Relaxed structures: P42/mnm RuO2(110) on Fm-3m NbC(100)

1 cell of RuO2(110) on 2 of NbC(100), with [001] along [011]; the film is strained by +1.7% and +0.1% in the plane and −0.4% along its normal. The learned potential PET-MAD placed the film on the substrate, for up to three pairs of terminations. DFT then relaxed up to 6 Å on each side of the interface, with the rest of the substrate held and the rest of the film rigid, and the same atoms of each slab alone.

The interface (12 C, 12 Nb, 16 O and 8 Ru atoms), relaxed in r2SCAN+rVV10:
48
Lattice="3.1643 0 0 0 6.3287 0 0 0 38.4" pbc="T T F"
C 0.004 0 6.616
C 0.004 3.164 6.616
Nb 1.586 1.584 6.833
Nb 1.586 4.749 6.833
C 1.584 1.581 8.898
C 1.584 4.746 8.898
Nb 0.002 0 8.953
Nb 0.002 3.164 8.953
C 0 0 11.15
Nb 1.582 1.582 11.15
C 0 3.164 11.15
Nb 1.582 4.747 11.15
Nb 0.001 0 13.423
C 1.583 1.575 13.366
Nb 0.001 3.165 13.406
C 1.583 4.755 13.366
C 0.001 0.001 15.645
Nb 1.583 1.664 15.586
Nb 1.583 4.666 15.587
C 0.001 3.165 15.661
Nb 0.001 0.001 17.697
C 1.583 1.554 17.869
C 1.583 4.777 17.865
Nb 0.002 3.166 17.986
O 0.006 3.176 19.926
O 1.589 1.24 21.201
Ru 1.588 3.183 21.218
O 1.589 5.127 21.192
Ru 0.007 0.019 21.294
O 0.006 3.183 22.411
O 0.006 0.01 23.168
O 1.588 1.952 24.339
Ru 0.006 3.175 24.34
O 1.588 4.398 24.343
Ru 1.588 0.011 24.358
O 0.006 0.012 25.567
O 0.006 3.175 26.284
Ru 0.008 0.014 27.511
O 1.589 1.228 27.498
Ru 1.588 3.177 27.488
O 1.59 5.126 27.498
O 0.005 3.175 28.686
O 0.009 0.013 29.446
Ru 0.006 3.178 30.554
Ru 1.587 0.013 30.725
O 1.587 1.984 30.696
O 1.589 4.373 30.695
O 0.003 0.016 31.795

The strained slab of P42/mnm RuO2(110) alone (16 O and 8 Ru atoms), relaxed in r2SCAN+rVV10:
24
Lattice="3.1643 0 0 0 6.3287 0 0 0 25.6" pbc="T T F"
O 0.013 3.181 6.944
Ru 1.595 3.181 7.998
O 1.595 1.216 8.063
O 1.595 5.147 8.063
Ru 0.013 0.017 8.196
O 0.012 3.181 9.3
O 0.013 0.016 10.05
Ru 1.595 0.015 11.245
O 1.595 1.96 11.222
Ru 0.013 3.18 11.212
O 1.595 4.4 11.223
O 0.013 0.017 12.441
O 0.013 3.18 13.158
Ru 0.014 0.019 14.386
O 1.596 1.232 14.373
Ru 1.595 3.181 14.362
O 1.597 5.131 14.372
O 0.012 3.18 15.561
O 0.015 0.017 16.32
Ru 0.013 3.183 17.428
Ru 1.594 0.017 17.6
O 1.593 1.989 17.57
O 1.595 4.377 17.57
O 0.01 0.021 18.67
